Relaxed structures: P4/nmm LaOF(100) on P42/mnm SnO2(100)

2 cells of LaOF(100) on 3 of SnO2(100), with [001] along [01-1]; the film is strained by +0.8% and −3.7% in the plane and +1.6% along its normal. The learned potential PET-MAD placed the film on the substrate, for up to three pairs of terminations. DFT then relaxed up to 6 Å on each side of the interface, with the rest of the substrate held and the rest of the film rigid, and the same atoms of each slab alone.

The interface (18 F, 18 La, 66 O and 24 Sn atoms), relaxed in r2SCAN+rVV10:
126
Lattice="3.2048 4.7519 0 -6.4097 4.7519 0 0 0 51.2" pbc="T T F"
O -0.001 1.725 6.748
O -3.206 6.477 6.748
O -0.001 6.477 6.748
Sn -1.603 2.321 7.782
Sn -4.808 7.073 7.782
Sn -1.603 7.073 7.782
O -3.205 3.425 8.641
O 0 3.425 8.641
O -3.205 8.177 8.641
O -4.809 5.725 9.299
O -1.604 5.725 9.299
O 1.601 5.725 9.299
Sn -0.001 0.005 10.184
Sn -3.206 4.757 10.184
Sn -0.001 4.757 10.184
O -4.809 3.822 11.092
O -1.604 3.822 11.092
O 1.601 3.822 11.092
O 0 1.451 11.643
O -3.205 6.203 11.643
O 0 6.203 11.643
Sn -1.602 2.376 12.556
Sn 1.602 2.376 12.556
Sn -1.602 7.128 12.556
O -3.205 3.299 13.479
O 0 3.3 13.479
O -3.205 8.052 13.479
O -4.807 5.676 14.008
O -1.602 5.676 14.008
O 1.602 5.676 14.008
Sn 0 0 14.932
Sn -3.205 4.752 14.932
Sn 0 4.752 14.932
O -4.807 3.828 15.855
O -1.602 3.828 15.855
O 1.602 3.828 15.855
O 0 1.452 16.384
O -3.205 6.204 16.384
O 0 6.204 16.384
Sn -1.602 2.376 17.308
Sn 1.602 2.376 17.308
Sn -1.602 7.128 17.308
O -3.205 3.299 18.231
O 0 3.3 18.231
O -3.205 8.052 18.231
O -4.807 5.676 18.76
O -1.602 5.676 18.76
O 1.602 5.676 18.76
Sn 0 0 19.684
Sn -3.205 4.752 19.684
Sn 0 4.752 19.684
O -4.808 3.787 20.557
O -1.596 3.828 20.607
O 1.596 3.819 20.581
O -0.005 1.441 21.18
O -3.247 6.162 21.159
O 0.044 6.172 21.157
Sn -1.602 7.066 21.991
Sn -1.576 2.395 22.099
Sn 1.566 2.439 22.075
O -3.178 8.121 22.808
O -3.221 3.314 22.879
O -0.029 3.418 23.026
O -4.825 5.819 23.571
O -1.617 5.807 23.598
O 1.633 5.814 23.699
Sn -3.256 4.684 24.31
Sn -3.196 9.382 24.342
Sn -0.001 4.83 24.672
O 1.687 3.689 25.241
O -4.822 3.949 25.326
O -1.8 4.176 25.541
O 0.253 5.581 26.55
La 1.416 3.372 27.606
F -4.377 5.718 27.603
La -1.847 5.807 27.592
O -2.781 7.894 27.788
F -0.944 3.509 28.149
La -5.182 4.317 29.526
O 1.992 4.602 29.539
O -0.961 6.783 29.576
F -2.732 4.577 29.728
La -1.9 2.046 29.766
F 0.656 2.051 29.771
O -2.631 8.111 31.648
F -1.083 3.369 31.715
La 1.455 3.511 31.707
La -1.775 5.898 31.704
F -4.27 5.747 31.803
O 0.589 5.738 31.754
La -1.936 1.993 33.775
F 0.591 2.148 33.777
La -5.141 4.369 33.775
F -2.614 4.524 33.777
O 2.138 4.524 33.775
O -1.067 6.9 33.775
F -1.073 3.358 35.838
La 1.455 3.513 35.837
F -4.278 5.734 35.838
O 0.584 5.736 35.836
La -1.749 5.889 35.837
O -2.62 8.112 35.836
La -1.936 1.993 37.897
F 0.591 2.148 37.899
La -5.141 4.369 37.897
F -2.614 4.524 37.899
O 2.138 4.524 37.897
O -1.067 6.9 37.897
La 1.448 3.523 39.933
La -1.756 5.899 39.933
F -1.084 3.361 39.967
F -4.289 5.737 39.967
O 0.584 5.743 39.965
O -2.621 8.119 39.965
F 0.573 2.144 42.014
F -2.632 4.519 42.014
O 2.111 4.487 42.039
O -1.094 6.863 42.039
La -1.951 1.969 42.099
La -5.156 4.345 42.099
F -1.101 3.36 43.998
La 1.423 3.484 43.983
F -4.306 5.736 43.998
La -1.782 5.86 43.983
O 0.501 5.619 44.067
O -2.704 7.995 44.067

The strained slab of P4/nmm LaOF(100) alone (18 F, 18 La and 18 O atoms), relaxed in r2SCAN+rVV10:
54
Lattice="3.2048 4.7519 0 -6.4097 4.7519 0 0 0 30.24" pbc="T T F"
O 0.34 5.374 6.911
O -2.866 7.75 6.911
F -1.253 3.133 6.96
La 1.263 3.248 7.028
F -4.458 5.512 6.962
La -1.941 5.624 7.026
La -2.103 1.731 8.861
La -5.308 4.107 8.861
O 1.959 4.254 8.936
O -1.246 6.63 8.935
F 0.419 1.903 8.96
F -2.786 4.279 8.96
F -1.241 3.119 10.998
La 1.284 3.272 11.025
F -4.446 5.495 10.998
O 0.423 5.495 10.995
La -1.921 5.648 11.025
O -2.782 7.871 10.995
La -2.093 1.752 13.06
F 0.434 1.907 13.062
La -5.298 4.128 13.06
F -2.771 4.283 13.062
O 1.981 4.282 13.06
O -1.224 6.658 13.06
F -1.23 3.116 15.123
La 1.298 3.272 15.122
F -4.435 5.492 15.123
O 0.427 5.495 15.121
La -1.906 5.648 15.122
O -2.777 7.87 15.121
La -2.093 1.752 17.182
F 0.434 1.907 17.184
La -5.298 4.128 17.182
F -2.771 4.283 17.184
O 1.981 4.282 17.182
O -1.224 6.658 17.182
La 1.291 3.281 19.218
La -1.914 5.657 19.218
F -1.241 3.119 19.252
F -4.446 5.495 19.252
O 0.427 5.502 19.25
O -2.778 7.878 19.25
F 0.416 1.902 21.3
O 1.954 4.245 21.324
F -2.789 4.278 21.3
O -1.251 6.621 21.324
La -2.108 1.728 21.384
La -5.313 4.104 21.384
F -1.258 3.119 23.283
La 1.266 3.243 23.268
F -4.463 5.495 23.283
La -1.939 5.619 23.268
O 0.344 5.378 23.352
O -2.861 7.754 23.352
